Relaxed structures from a DFT study of the coincidence interface of Ir(111) with Ta-terminated WC-type TaN(0001)

They can include metastable forms and reference structures, such as a clean host or a free molecule. Learned potentials proposed many of the starting structures, and made any amorphous part.

A slab (Ir65N39Ta52), relaxed in r2SCAN with the first 26 atoms held:
156
Lattice="10.8748 0 0 -5.4374 9.4178 0 0 0 30.6144" pbc="T T F"
N 0.003 0.003 23.171
N 2.931 0.727 23.171
N 5.859 1.451 23.171
N 8.787 2.176 23.171
N 0.84 2.9 23.171
N 3.767 3.625 23.171
N 6.695 4.349 23.171
N -1.252 5.074 23.171
N 1.676 5.798 23.171
N 4.604 6.523 23.171
N -3.343 7.247 23.171
N -0.415 7.972 23.171
N 2.513 8.696 23.171
Ta 4.604 0.244 24.614
Ta 7.532 0.969 24.614
Ta -0.415 1.693 24.614
Ta 2.513 2.417 24.614
Ta 5.44 3.142 24.614
Ta 8.368 3.866 24.614
Ta 0.421 4.591 24.614
Ta 3.349 5.315 24.614
Ta 6.277 6.04 24.614
Ta -1.67 6.764 24.614
Ta 1.258 7.489 24.614
Ta 4.186 8.213 24.614
Ta -3.761 8.937 24.614
Ir 1.77 0.672 7.081
Ir 4.497 0.668 7.059
Ir 7.219 0.664 7.059
Ir 9.939 0.667 7.076
Ir 0.417 3.029 7.057
Ir 3.134 3.025 7.063
Ir 5.861 3.023 7.059
Ir 8.584 3.025 7.063
Ir -0.929 5.375 7.057
Ir 1.776 5.368 7.057
Ir 4.498 5.377 7.076
Ir 7.228 5.383 7.081
Ir -2.298 7.728 7.076
Ir 0.421 7.723 7.063
Ir 3.141 7.718 7.081
Ir 5.859 7.73 7.096
Ir -0.926 2.239 9.245
Ir 7.243 2.239 9.206
Ir 1.766 2.254 9.247
Ir 4.485 2.256 9.206
Ir -2.274 4.594 9.247
Ir 0.421 4.591 9.25
Ir 3.132 4.6 9.245
Ir 5.878 4.599 9.229
Ir -0.942 6.933 9.245
Ir 1.772 6.924 9.247
Ir -2.314 9.313 9.229
Ir 0.411 9.277 9.206
Ir 3.137 9.279 9.229
Ir 4.499 6.935 9.26
Ir -3.648 6.95 9.26
Ir -5.025 9.305 9.26
Ir 5.859 1.451 11.306
Ir 8.591 1.413 11.402
Ir 3.13 1.484 11.425
Ir 4.526 3.837 11.402
Ir 7.252 3.798 11.425
Ir 5.88 6.166 11.445
Ir -3.672 8.53 11.445
Ir -0.978 8.522 11.402
Ir 1.757 8.49 11.425
Ir 4.494 8.494 11.445
Ir 0.428 1.442 11.473
Ir -0.922 3.786 11.467
Ir 1.79 3.83 11.467
Ir -2.309 6.16 11.473
Ir 0.396 6.157 11.467
Ir 3.145 6.171 11.473
Ir 7.198 0.645 13.519
Ir 4.491 0.695 13.519
Ir 5.888 3.014 13.519
Ir 9.901 0.586 13.742
Ir 8.629 2.923 13.699
Ir 3.199 3.114 13.699
Ir 4.587 5.385 13.742
Ir 0.311 7.735 13.699
Ir 5.859 7.73 13.714
Ir -2.35 7.801 13.742
Ir 1.809 0.746 13.805
Ir 0.498 3.056 13.805
Ir -0.946 5.292 13.805
Ir 7.273 5.312 13.805
Ir 1.712 5.425 13.805
Ir 3.057 7.715 13.805
Ir 5.859 1.451 15.608
Ta 8.174 0.825 15.944
Ta 5.244 3.77 15.944
Ta -1.279 9.178 15.944
Ta -0.238 1.757 16.007
Ta 2.454 2.41 16.02
Ta 8.391 3.92 16.02
Ta 3.205 5.437 16.007
Ta 6.264 6.206 16.03
Ta -1.703 6.578 16.007
Ta 1.293 7.442 16.02
Ta 4.336 8.141 16.03
Ta -3.899 8.843 16.03
Ta 0.421 4.591 16.059
N 0.032 0.015 17.543
N 2.915 0.694 17.493
N 8.832 2.192 17.495
N 0.868 2.927 17.542
N 3.731 3.657 17.495
N 6.675 4.38 17.493
N -1.243 5.036 17.542
N 1.639 5.809 17.542
N 4.579 6.542 17.543
N -3.347 7.216 17.543
N -0.424 7.924 17.495
N 2.549 8.699 17.493
N 5.859 1.451 17.669
Ta 4.607 0.238 18.874
Ta 7.536 0.974 18.874
Ta -0.397 1.7 18.907
Ta 2.52 2.42 18.898
Ta 5.433 3.142 18.874
Ta 8.367 3.859 18.898
Ta 0.421 4.591 18.926
Ta 3.334 5.328 18.907
Ta 6.271 6.038 18.91
Ta -1.673 6.745 18.907
Ta 1.252 7.493 18.898
Ta 4.187 8.219 18.91
Ta -3.757 8.933 18.91
N 0.007 0.005 20.344
N 2.933 0.727 20.336
N 5.859 1.451 20.323
N 8.79 2.179 20.335
N 0.846 2.899 20.346
N 3.763 3.627 20.335
N 6.694 4.347 20.336
N -1.256 5.069 20.346
N 1.674 5.804 20.346
N 4.6 6.525 20.344
N -3.343 7.242 20.344
N -0.414 7.967 20.335
N 2.512 8.698 20.336
Ta 4.605 0.243 21.761
Ta 7.532 0.97 21.761
Ta -0.414 1.693 21.773
Ta 2.515 2.417 21.769
Ta 5.44 3.141 21.761
Ta 8.366 3.865 21.769
Ta 0.421 4.591 21.778
Ta 3.349 5.316 21.773
Ta 6.276 6.038 21.773
Ta -1.67 6.763 21.773
Ta 1.257 7.491 21.769
Ta 4.185 8.215 21.773
Ta -3.759 8.937 21.773

A slab (Ir63N39Ta52), relaxed in r2SCAN with the first 26 atoms held:
154
Lattice="10.8748 0 0 -5.4374 9.4178 0 0 0 30.6144" pbc="T T F"
N 2.941 0.713 23.171
N 5.869 1.437 23.171
N 8.797 2.162 23.171
N 0.85 2.886 23.171
N 3.778 3.611 23.171
N 6.706 4.335 23.171
N -1.241 5.06 23.171
N 1.686 5.784 23.171
N 4.614 6.508 23.171
N -3.333 7.233 23.171
N -0.405 7.957 23.171
N 2.523 8.682 23.171
N -5.424 9.406 23.171
Ta 9.215 0.471 24.614
Ta 1.268 1.196 24.614
Ta 4.196 1.92 24.614
Ta 7.124 2.645 24.614
Ta -0.823 3.369 24.614
Ta 2.105 4.094 24.614
Ta 5.033 4.818 24.614
Ta -2.914 5.542 24.614
Ta 0.013 6.267 24.614
Ta 2.941 6.991 24.614
Ta 5.869 7.716 24.614
Ta -2.078 8.44 24.614
Ta 0.85 9.165 24.614
Ir 1.268 1.196 7.177
Ir 3.989 1.202 7.178
Ir 6.698 1.196 7.183
Ir 9.414 1.193 7.175
Ir -0.098 3.549 7.178
Ir 8.068 3.541 7.2
Ir 2.63 3.561 7.175
Ir 5.336 3.552 7.2
Ir -1.446 5.898 7.183
Ir 1.269 5.904 7.184
Ir 3.991 5.912 7.183
Ir 6.712 5.912 7.2
Ir -2.802 8.252 7.175
Ir -0.092 8.258 7.184
Ir 2.627 8.26 7.184
Ir 5.351 8.254 7.178
Ir -0.094 0.424 9.335
Ir 2.618 0.402 9.335
Ir 8.045 0.427 9.346
Ir 1.281 2.762 9.335
Ir 2.652 5.13 9.346
Ir -1.454 7.449 9.346
Ir 5.328 0.4 9.354
Ir -1.446 2.766 9.357
Ir 3.985 2.761 9.357
Ir 6.691 2.768 9.362
Ir -2.805 5.106 9.362
Ir -0.072 5.109 9.354
Ir 5.356 5.131 9.362
Ir -4.173 7.478 9.357
Ir 1.268 7.474 9.35
Ir 3.987 7.496 9.354
Ir -0.063 1.989 11.539
Ir 2.62 1.952 11.539
Ir 8.042 1.994 11.549
Ir 1.329 4.335 11.54
Ir 4.01 4.348 11.549
Ir -2.81 6.663 11.549
Ir -0.073 6.678 11.55
Ir 2.629 6.711 11.55
Ir -1.481 8.991 11.54
Ir 1.249 9.034 11.55
Ir -4.191 9.065 11.539
Ir 3.956 9.097 11.54
Ir 5.314 1.936 11.563
Ir -1.396 4.329 11.563
Ir 6.706 4.335 11.556
Ir 5.324 6.74 11.563
Ir 9.418 1.34 13.741
Ir 2.756 3.484 13.741
Ir -2.932 8.181 13.741
Ir 3.818 1.065 13.765
Ir 6.619 1.214 13.827
Ir 0.107 3.469 13.765
Ir 5.389 3.53 13.818
Ir 8.061 3.598 13.818
Ir -1.423 5.821 13.827
Ir 6.666 5.877 13.818
Ir 4.046 5.97 13.827
Ir 5.317 8.471 13.765
Ir 1.379 5.885 13.885
Ir -0.164 8.173 13.885
Ir 2.589 8.365 13.885
Ta 1.268 1.196 15.825
Ta 9.239 0.316 16.039
Ta 4.211 2.009 16.039
Ta 7.123 2.61 16.044
Ta -0.908 3.338 16.039
Ta 1.958 4.15 16.039
Ta 5.003 4.836 16.044
Ta -2.884 5.559 16.044
Ta 5.938 7.658 16.039
Ta -1.955 8.539 16.039
Ta -0.02 6.33 16.061
Ta 2.903 6.931 16.061
Ta 0.921 9.162 16.061
N 2.946 0.75 17.438
N 0.815 2.872 17.438
N -5.394 9.383 17.438
N 5.87 1.441 17.51
N 8.787 2.114 17.491
N 3.742 3.643 17.491
N 6.706 4.335 17.478
N -1.245 5.059 17.51
N 1.658 5.795 17.532
N 4.617 6.506 17.51
N -3.287 7.248 17.491
N -0.381 7.976 17.532
N 2.527 8.652 17.532
Ta 1.268 1.196 18.838
Ta 9.221 0.46 18.9
Ta 4.187 1.934 18.895
Ta 7.121 2.641 18.902
Ta -0.83 3.355 18.895
Ta 2.092 4.094 18.9
Ta 5.031 4.823 18.902
Ta -2.91 5.542 18.902
Ta 0.009 6.266 18.919
Ta 2.944 6.988 18.919
Ta 5.885 7.717 18.895
Ta -2.071 8.451 18.9
Ta 0.851 9.169 18.919
N 2.933 0.721 20.319
N 5.865 1.443 20.338
N 8.797 2.157 20.334
N 0.847 2.875 20.319
N 3.773 3.613 20.334
N 6.706 4.335 20.333
N -1.244 5.053 20.338
N 1.684 5.781 20.346
N 4.621 6.509 20.338
N -3.328 7.235 20.334
N -0.407 7.961 20.346
N 2.527 8.681 20.346
N -5.413 9.41 20.319
Ta 9.218 0.47 21.769
Ta 1.268 1.196 21.755
Ta 4.193 1.922 21.767
Ta 7.123 2.645 21.77
Ta -0.824 3.366 21.767
Ta 2.102 4.092 21.769
Ta 5.033 4.819 21.77
Ta -2.914 5.542 21.77
Ta 0.012 6.266 21.776
Ta 2.943 6.991 21.776
Ta 5.872 7.717 21.767
Ta -2.078 8.443 21.769
Ta 0.85 9.166 21.776

A slab (Ir63N39Ta52), relaxed in r2SCAN with the first 26 atoms held:
154
Lattice="10.8748 0 0 -5.4374 9.4178 0 0 0 30.6144" pbc="T T F"
N 2.941 0.713 23.171
N 5.869 1.437 23.171
N 8.797 2.162 23.171
N 0.85 2.886 23.171
N 3.777 3.611 23.171
N 6.705 4.335 23.171
N -1.242 5.06 23.171
N 1.686 5.784 23.171
N 4.614 6.508 23.171
N -3.333 7.233 23.171
N -0.405 7.957 23.171
N 2.523 8.682 23.171
N -5.424 9.406 23.171
Ta 9.215 0.471 24.614
Ta 1.268 1.196 24.614
Ta 4.196 1.92 24.614
Ta 7.124 2.645 24.614
Ta -0.823 3.369 24.614
Ta 2.104 4.094 24.614
Ta 5.032 4.818 24.614
Ta -2.915 5.542 24.614
Ta 0.013 6.267 24.614
Ta 2.941 6.991 24.614
Ta 5.869 7.716 24.614
Ta -2.078 8.44 24.614
Ta 0.85 9.165 24.614
Ir 1.596 1.187 7.2
Ir 4.315 1.198 7.192
Ir 7.029 1.179 7.192
Ir 9.744 1.165 7.193
Ir 0.242 3.527 7.207
Ir 8.393 3.513 7.204
Ir 2.95 3.553 7.186
Ir 5.672 3.553 7.185
Ir -1.109 5.896 7.208
Ir 1.591 5.895 7.197
Ir 4.317 5.91 7.192
Ir 7.045 5.894 7.199
Ir -2.467 8.247 7.196
Ir 0.228 8.245 7.189
Ir 2.948 8.248 7.196
Ir 5.677 8.246 7.197
Ir -2.475 5.072 9.346
Ir 0.242 0.399 9.367
Ir 2.971 0.405 9.367
Ir 5.654 0.389 9.365
Ir 8.366 0.403 9.376
Ir -1.12 2.732 9.371
Ir 7.014 2.746 9.357
Ir 1.617 2.753 9.364
Ir 4.326 2.762 9.352
Ir 0.252 5.091 9.371
Ir 2.966 5.129 9.361
Ir 5.676 5.13 9.353
Ir -1.125 7.447 9.381
Ir -3.836 7.468 9.356
Ir 1.58 7.463 9.371
Ir 4.299 7.492 9.369
Ir 0.264 1.96 11.545
Ir 2.99 2.012 11.533
Ir 7.009 4.314 11.544
Ir 4.336 4.357 11.54
Ir -2.485 6.593 11.513
Ir 5.65 6.742 11.54
Ir 5.654 1.929 11.561
Ir 8.353 1.976 11.567
Ir -1.082 4.28 11.555
Ir 1.631 4.316 11.574
Ir 0.234 6.634 11.572
Ir 2.949 6.698 11.578
Ir -3.802 9.047 11.555
Ir -1.147 9.001 11.61
Ir 1.548 9.013 11.58
Ir 4.285 9.07 11.572
Ir -2.546 7.989 13.689
Ir 9.666 1.4 13.786
Ir 5.7 3.517 13.75
Ir 3.183 3.619 13.836
Ir 8.278 3.557 13.822
Ir -1.107 5.68 13.849
Ir 6.919 5.845 13.782
Ir 5.712 8.692 13.825
Ir 2.452 1.047 13.914
Ir 6.88 1.2 13.854
Ir 0.57 3.301 13.867
Ir 1.63 5.846 13.922
Ir 4.353 6.15 13.876
Ir 0.115 8.127 13.876
Ir 2.856 8.376 13.875
Ta 4.133 1.964 15.907
Ta 9.222 0.351 16.049
Ta 1.125 1.236 15.993
Ta 7.116 2.65 16.045
Ta -0.881 3.407 16.015
Ta 4.989 4.76 16.014
Ta -2.809 5.598 16.032
Ta 5.879 7.576 16.034
Ta -1.975 8.566 16.045
Ta 2.013 4.128 16.073
Ta 0.063 6.336 16.076
Ta 2.951 6.925 16.079
Ta 0.933 9.177 16.056
N 2.907 0.752 17.453
N 5.879 1.448 17.482
N 8.793 2.145 17.48
N 0.813 2.891 17.503
N 3.749 3.592 17.47
N 6.71 4.34 17.468
N -1.224 5.078 17.516
N 1.685 5.786 17.549
N 4.615 6.475 17.518
N -3.298 7.255 17.476
N -0.378 7.986 17.525
N 2.534 8.656 17.538
N 5.445 9.363 17.486
Ta 9.215 0.462 18.907
Ta 1.257 1.193 18.885
Ta 4.189 1.923 18.863
Ta 7.123 2.646 18.892
Ta -0.829 3.366 18.897
Ta 2.097 4.086 18.913
Ta 5.035 4.808 18.893
Ta -2.907 5.548 18.896
Ta 0.015 6.272 18.924
Ta 2.946 6.981 18.927
Ta 5.877 7.708 18.899
Ta -2.076 8.454 18.898
Ta 0.85 9.173 18.913
N 2.939 0.72 20.323
N 5.863 1.444 20.329
N 8.795 2.161 20.333
N 0.844 2.881 20.337
N 3.779 3.604 20.33
N 6.707 4.336 20.329
N -1.244 5.058 20.34
N 4.621 6.501 20.341
N -3.329 7.235 20.334
N -0.407 7.964 20.346
N 2.524 8.682 20.349
N -5.422 9.403 20.334
N 1.685 5.781 20.354
Ta 9.215 0.471 21.772
Ta 1.268 1.195 21.766
Ta 4.195 1.921 21.761
Ta 7.123 2.645 21.767
Ta -0.825 3.368 21.77
Ta 2.104 4.091 21.773
Ta 5.034 4.816 21.768
Ta -2.914 5.543 21.768
Ta 0.012 6.268 21.777
Ta 2.942 6.99 21.779
Ta 5.871 7.715 21.77
Ta -2.078 8.443 21.768
Ta 0.849 9.167 21.774

A slab (Ir64N39Ta52), relaxed in r2SCAN with the first 26 atoms held:
155
Lattice="10.8748 0 0 -5.4374 9.4178 0 0 0 30.6144" pbc="T T F"
N 2.886 0.702 23.171
N 5.814 1.426 23.171
N 8.742 2.151 23.171
N 0.795 2.875 23.171
N 3.722 3.6 23.171
N 6.65 4.324 23.171
N -1.297 5.049 23.171
N 1.631 5.773 23.171
N 4.559 6.497 23.171
N -3.388 7.222 23.171
N -0.46 7.946 23.171
N 2.468 8.671 23.171
N 5.396 9.395 23.171
Ta 4.559 0.219 24.614
Ta 7.487 0.943 24.614
Ta -0.46 1.668 24.614
Ta 2.468 2.392 24.614
Ta 5.396 3.117 24.614
Ta 8.323 3.841 24.614
Ta 0.376 4.566 24.614
Ta 3.304 5.29 24.614
Ta 6.232 6.014 24.614
Ta -1.715 6.739 24.614
Ta 1.213 7.463 24.614
Ta 4.141 8.188 24.614
Ta -3.806 8.912 24.614
Ir 1.625 1.067 7.135
Ir 4.344 1.069 7.118
Ir 7.068 1.06 7.107
Ir 9.786 1.057 7.118
Ir 0.276 3.421 7.116
Ir 2.982 3.427 7.118
Ir 5.706 3.421 7.107
Ir 8.432 3.42 7.107
Ir -1.076 5.776 7.118
Ir 1.631 5.773 7.111
Ir 4.346 5.776 7.116
Ir 7.076 5.775 7.118
Ir -2.441 8.132 7.135
Ir 0.271 8.123 7.116
Ir 2.987 8.116 7.118
Ir 5.71 8.12 7.135
Ir 0.265 0.268 9.297
Ir 2.984 0.291 9.297
Ir 5.698 0.281 9.272
Ir 8.417 0.251 9.27
Ir -1.084 2.623 9.272
Ir 1.617 2.645 9.3
Ir 7.069 2.634 9.252
Ir 4.331 2.657 9.27
Ir -2.417 4.993 9.27
Ir 0.285 4.99 9.306
Ir 2.982 4.999 9.306
Ir 5.717 4.997 9.272
Ir -3.793 7.343 9.297
Ir -1.071 7.349 9.3
Ir 1.626 7.33 9.306
Ir 4.347 7.325 9.3
Ir 8.412 1.8 11.427
Ir 5.674 1.887 11.427
Ir 7.119 4.214 11.427
Ir 0.251 1.809 11.498
Ir 2.962 1.863 11.477
Ir -1.062 4.169 11.479
Ir 1.643 4.198 11.527
Ir 4.367 4.243 11.479
Ir -2.421 6.575 11.477
Ir 0.262 6.55 11.527
Ir 2.989 6.57 11.527
Ir 5.754 6.56 11.498
Ir -3.806 8.912 11.484
Ir 1.588 8.908 11.479
Ir 4.352 8.881 11.477
Ir -1.112 8.95 11.498
Ir 6.971 1.085 13.612
Ir 8.458 3.324 13.612
Ir 5.776 3.492 13.612
Ir 9.706 0.981 13.737
Ir 4.319 1.177 13.737
Ir 7.182 5.744 13.737
Ir 1.593 1.045 13.794
Ir 0.337 3.358 13.796
Ir 3.082 3.525 13.812
Ir -1.041 5.641 13.812
Ir 4.37 5.86 13.796
Ir 0.187 8.101 13.796
Ir 5.745 8.104 13.794
Ir -2.444 8.17 13.794
Ir 2.853 8.153 13.812
Ir 1.631 5.773 13.913
Ta 4.642 0.155 16.02
Ta 7.616 0.901 16.021
Ta -0.446 1.771 16.02
Ta 2.407 2.379 16.028
Ta 5.294 3.026 16.021
Ta 8.295 3.974 16.021
Ta 6.135 5.975 16.02
Ta -1.696 6.798 16.028
Ta 4.182 8.142 16.028
Ta -3.806 8.912 16.017
Ta 0.353 4.649 16.062
Ta 3.244 5.228 16.062
Ta 1.296 7.442 16.062
N 2.893 0.689 17.469
N 5.837 1.397 17.471
N 8.756 2.186 17.471
N 0.799 2.904 17.514
N 3.697 3.581 17.512
N 6.613 4.319 17.471
N -1.3 5.08 17.512
N 1.631 5.773 17.538
N 4.532 6.486 17.514
N -3.403 7.222 17.469
N -0.437 7.928 17.514
N 2.496 8.658 17.512
N 5.403 9.408 17.469
Ta 4.567 0.211 18.895
Ta 7.496 0.947 18.892
Ta -0.458 1.679 18.895
Ta 2.47 2.386 18.901
Ta 5.394 3.107 18.892
Ta 8.316 3.847 18.892
Ta 0.374 4.57 18.919
Ta 3.301 5.286 18.919
Ta 6.221 6.011 18.895
Ta -1.721 6.74 18.901
Ta 1.218 7.463 18.919
Ta 4.145 8.192 18.901
Ta -3.806 8.912 18.887
N 2.888 0.698 20.329
N 5.818 1.424 20.33
N 8.742 2.155 20.33
N 0.795 2.874 20.34
N 3.725 3.592 20.34
N 6.646 4.322 20.33
N -1.304 5.05 20.34
N 4.56 6.499 20.34
N -3.393 7.222 20.329
N -0.462 7.947 20.34
N 2.473 8.677 20.34
N 5.398 9.399 20.329
N 1.631 5.773 20.351
Ta 4.56 0.218 21.768
Ta 7.488 0.945 21.768
Ta -0.46 1.669 21.768
Ta 2.468 2.39 21.771
Ta 5.396 3.115 21.768
Ta 8.321 3.842 21.768
Ta 0.375 4.566 21.776
Ta 3.305 5.289 21.776
Ta 6.231 6.014 21.768
Ta -1.717 6.74 21.771
Ta 1.214 7.464 21.776
Ta 4.142 8.189 21.771
Ta -3.806 8.912 21.765

A slab (Ir64N39Ta52), relaxed in r2SCAN with the first 26 atoms held:
155
Lattice="10.8748 0 0 -5.4374 9.4178 0 0 0 30.6144" pbc="T T F"
N 2.921 0.705 23.171
N 5.849 1.429 23.171
N 8.777 2.154 23.171
N 0.83 2.878 23.171
N 3.758 3.602 23.171
N 6.686 4.327 23.171
N -1.261 5.051 23.171
N 1.666 5.776 23.171
N 4.594 6.5 23.171
N -3.353 7.225 23.171
N -0.425 7.949 23.171
N 2.503 8.674 23.171
N 5.431 9.398 23.171
Ta 4.594 0.222 24.614
Ta 7.522 0.946 24.614
Ta -0.425 1.671 24.614
Ta 2.503 2.395 24.614
Ta 5.431 3.119 24.614
Ta 8.359 3.844 24.614
Ta 0.412 4.568 24.614
Ta 3.34 5.293 24.614
Ta 6.267 6.017 24.614
Ta -1.68 6.742 24.614
Ta 1.248 7.466 24.614
Ta 4.176 8.191 24.614
Ta -3.771 8.915 24.614
Ir 0.94 0.89 7.136
Ir 3.653 0.881 7.117
Ir 6.368 0.874 7.119
Ir 9.091 0.879 7.136
Ir -0.431 3.243 7.136
Ir 2.288 3.245 7.118
Ir 5.012 3.236 7.108
Ir 7.73 3.233 7.118
Ir -1.78 5.597 7.117
Ir 0.926 5.604 7.119
Ir 3.65 5.597 7.108
Ir 6.376 5.596 7.108
Ir -0.425 7.949 7.112
Ir -3.132 7.952 7.119
Ir 2.29 7.952 7.117
Ir 5.02 7.952 7.118
Ir 2.31 0.107 9.301
Ir 5.007 0.088 9.306
Ir 7.729 0.083 9.301
Ir 10.463 0.101 9.297
Ir 6.361 2.427 9.271
Ir 9.084 2.444 9.297
Ir 0.928 2.467 9.297
Ir 3.642 2.458 9.273
Ir -0.439 4.821 9.301
Ir 2.275 4.833 9.271
Ir 5.013 4.81 9.253
Ir 7.735 4.799 9.273
Ir -1.77 7.166 9.306
Ir 0.926 7.175 9.306
Ir 3.661 7.173 9.273
Ir 6.402 7.169 9.271
Ir 6.356 3.976 11.428
Ir 3.618 4.064 11.428
Ir 5.063 6.39 11.428
Ir 7.733 1.639 11.478
Ir -0.425 1.671 11.485
Ir 2.269 1.709 11.499
Ir 4.97 1.666 11.479
Ir -1.805 3.985 11.499
Ir 0.906 4.039 11.478
Ir -3.118 6.345 11.479
Ir -0.413 6.374 11.527
Ir 2.311 6.419 11.479
Ir -1.794 8.726 11.527
Ir 0.933 8.747 11.527
Ir 3.699 8.736 11.499
Ir -4.477 8.751 11.478
Ir 4.915 3.262 13.613
Ir 6.402 5.5 13.613
Ir 3.721 5.668 13.613
Ir 7.649 3.157 13.737
Ir 2.263 3.353 13.737
Ir 5.126 7.92 13.737
Ir 0.937 0.929 13.795
Ir 3.568 0.859 13.796
Ir 6.234 0.912 13.813
Ir 9.126 0.862 13.795
Ir -0.463 3.221 13.795
Ir -1.719 5.534 13.796
Ir 1.026 5.701 13.813
Ir -3.097 7.817 13.813
Ir 2.314 8.036 13.796
Ir -0.425 7.949 13.913
Ta 7.564 0.9 16.028
Ta -0.425 1.671 16.018
Ta 2.586 2.331 16.021
Ta 5.56 3.077 16.021
Ta 8.373 3.948 16.021
Ta 0.351 4.555 16.028
Ta 3.238 5.202 16.021
Ta 6.239 6.151 16.021
Ta 4.079 8.151 16.021
Ta -3.752 8.974 16.028
Ta 4.678 0.2 16.062
Ta -1.703 6.825 16.062
Ta 1.188 7.405 16.062
N 2.945 0.687 17.514
N 5.878 1.416 17.512
N 8.784 2.166 17.469
N 0.837 2.865 17.469
N 3.781 3.573 17.471
N 6.7 4.362 17.471
N -1.257 5.081 17.514
N 1.641 5.757 17.512
N 4.557 6.495 17.471
N -3.356 7.256 17.512
N -0.425 7.949 17.538
N 2.476 8.662 17.514
N 5.416 9.398 17.469
Ta 4.6 0.221 18.919
Ta 7.526 0.951 18.901
Ta -0.425 1.671 18.887
Ta 2.511 2.387 18.895
Ta 5.44 3.123 18.892
Ta 8.361 3.855 18.895
Ta 0.414 4.563 18.901
Ta 3.338 5.283 18.892
Ta 6.26 6.023 18.892
Ta -1.682 6.747 18.919
Ta 1.245 7.462 18.919
Ta 4.165 8.187 18.895
Ta -3.777 8.916 18.901
N 2.92 0.705 20.34
N 5.855 1.435 20.34
N 8.779 2.157 20.329
N 0.832 2.874 20.329
N 3.762 3.6 20.33
N 6.686 4.332 20.33
N -1.261 5.05 20.34
N 1.669 5.768 20.34
N 4.59 6.498 20.33
N -3.36 7.227 20.34
N 2.504 8.675 20.34
N 5.426 9.398 20.329
N -0.425 7.949 20.352
Ta 4.595 0.223 21.776
Ta 7.524 0.948 21.771
Ta -0.425 1.671 21.766
Ta 2.504 2.394 21.768
Ta 5.432 3.121 21.768
Ta 8.359 3.845 21.768
Ta 0.412 4.566 21.771
Ta 3.34 5.291 21.768
Ta 6.265 6.018 21.768
Ta -1.681 6.742 21.776
Ta 1.249 7.465 21.776
Ta 4.175 8.191 21.768
Ta -3.773 8.916 21.771
